Relaxed structures: GaN/In0.25Al0.75N on GaN(0001)

Each layer is strained to the substrate's lattice, and an alloy is one quasirandom cell.

A superlattice of the two layers (Al17Ga24In7N48), relaxed in r2SCAN:
96
Lattice="6.364 0 0 -3.182 5.5114 0 0 0 31.1546" pbc="T T T"
N -0.023 1.796 0.576
N -1.636 4.579 0.587
N 3.166 1.824 0.788
N 1.579 4.576 0.825
Ga 1.55 0.889 1.307
Ga -0.05 3.636 1.279
Ga 4.775 0.915 1.364
Ga 3.184 3.665 1.375
N -0.031 3.65 3.249
N 1.565 0.898 3.264
N 4.765 0.911 3.302
N 3.176 3.662 3.309
Ga -0.012 1.826 3.921
Ga 3.161 1.819 3.908
Ga -1.601 4.58 3.922
Ga 1.566 4.574 3.895
N -0.007 1.828 5.866
N 3.169 1.824 5.86
N -1.597 4.584 5.867
N 1.576 4.58 5.851
Ga 1.582 0.908 6.5
Ga 4.763 0.905 6.488
Ga -0.007 3.665 6.499
Ga 3.17 3.665 6.487
N 1.586 0.912 8.448
N 4.771 0.911 8.439
N -0.003 3.669 8.446
N 3.178 3.671 8.438
Ga -0.005 1.833 9.078
Ga 3.181 1.833 9.068
Ga -1.595 4.586 9.078
Ga 1.588 4.588 9.078
N 0.001 1.839 11.028
N 3.188 1.839 11.012
N -1.587 4.59 11.029
N 1.594 4.593 11.029
Ga 1.601 0.923 11.643
Ga 4.771 0.921 11.657
Ga 0.005 3.675 11.669
Ga 3.184 3.669 11.659
N 1.612 0.931 13.582
N 4.771 0.928 13.604
N 0.011 3.68 13.628
N 3.189 3.667 13.606
Ga 0.016 1.824 14.221
Ga -1.593 4.614 14.22
Ga 1.612 4.606 14.244
Ga 3.185 1.838 14.273
N 0.025 1.707 16.146
N -1.69 4.681 16.145
N 1.714 4.666 16.188
N 3.185 1.839 16.264
Al 1.57 0.909 16.826
Al 4.816 0.932 16.784
Al 3.214 3.707 16.775
In -0.008 3.669 16.871
N 4.941 1.018 18.648
N 3.35 3.773 18.633
N 1.478 0.86 18.755
N -0.101 3.617 19.001
In 3.206 1.859 19.428
Al 0.014 1.825 19.486
Al -1.601 4.615 19.468
In 1.66 4.629 19.493
N 0 1.827 21.437
N -1.615 4.606 21.396
N 3.193 1.861 21.56
N 1.615 4.604 21.612
Al 1.607 0.912 22.035
Al -0.016 3.699 22.024
Al 4.765 0.929 22.098
Al 3.202 3.685 22.119
N 1.726 0.855 23.898
N -0.01 3.831 23.917
N 4.653 0.874 23.953
N 3.194 3.675 24.012
In 0.023 1.846 24.59
Al 3.179 1.828 24.601
Al -1.589 4.623 24.564
Al 1.592 4.617 24.555
N -1.698 4.686 26.437
N 3.171 1.832 26.547
N 1.701 4.669 26.456
N 0.016 1.714 26.672
Al 4.782 0.915 27.147
Al 3.198 3.704 27.082
Al 1.582 0.895 27.196
In -0.014 3.715 27.237
N 4.891 0.976 29.014
N 3.326 3.751 28.963
N 1.481 0.829 29.115
N -0.121 3.598 29.352
Al -0.009 1.793 29.793
In 3.185 1.846 29.813
Al -1.619 4.589 29.815
In 1.639 4.596 29.869
